Relaxed structures from a DFT study of gaseous AlMe2(OAc); name: (acetato)dimethylaluminium

They can include metastable forms and fragments. An ion may have rearranged or come apart. Learned potentials proposed many of the starting structures.

The neutral form of AlMe2(OAc) (1 Al, 4 C, 9 H and 2 O atoms, singlet), relaxed in ωB97X-D3(BJ):
16
pbc="F F F"
Al 0.338 0.032 0.755
C 0.659 -1.681 1.619
H 1.728 -1.82 1.857
H 0.11 -1.76 2.574
H 0.349 -2.532 0.99
C 0.742 1.773 1.525
H 1.816 1.872 1.757
H 0.474 2.601 0.848
H 0.197 1.932 2.471
O 0.686 -0.029 -1.135
C -0.578 -0.009 -1.312
C -1.189 -0.075 -2.675
O -1.295 0.039 -0.257
H -1.446 -1.126 -2.88
H -2.116 0.513 -2.702
H -0.476 0.27 -3.434

The cation of AlMe2(OAc) (1 Al, 4 C, 9 H and 2 O atoms, charge +1, doublet), relaxed in ωB97X-D3(BJ):
16
pbc="F F F"
Al 0.263 -0.312 0.548
C 0.892 -1.559 1.873
H 1.974 -1.453 2.04
H 0.361 -1.43 2.828
H 0.685 -2.569 1.478
C 0.759 1.623 1.494
H 1.228 1.452 2.468
H 1.412 1.93 0.663
H -0.288 1.962 1.489
O 0.587 -0.106 -1.253
C -0.691 -0.006 -1.409
C -1.337 0.134 -2.733
O -1.353 -0.073 -0.302
H -1.531 -0.886 -3.108
H -2.298 0.655 -2.637
H -0.662 0.636 -3.437

The anion of AlMe2(OAc) (1 Al, 4 C, 9 H and 2 O atoms, charge -1, doublet), relaxed in ωB97X-D3(BJ):
16
pbc="F F F"
Al -0.046 -0.63 -0.11
C 0.801 -2.423 0.073
H 0.968 -2.899 -0.913
H 1.78 -2.359 0.581
H 0.167 -3.117 0.658
C -1.812 -0.749 -1.025
H -1.713 -1.179 -2.041
H -2.515 -1.401 -0.471
H -2.291 0.241 -1.129
O 0.034 0.456 1.349
C 0.91 1.244 0.634
C 0.713 2.734 0.741
O 1.04 0.733 -0.64
H 0.71 3.049 1.797
H -0.262 3.031 0.29
H 1.513 3.27 0.206
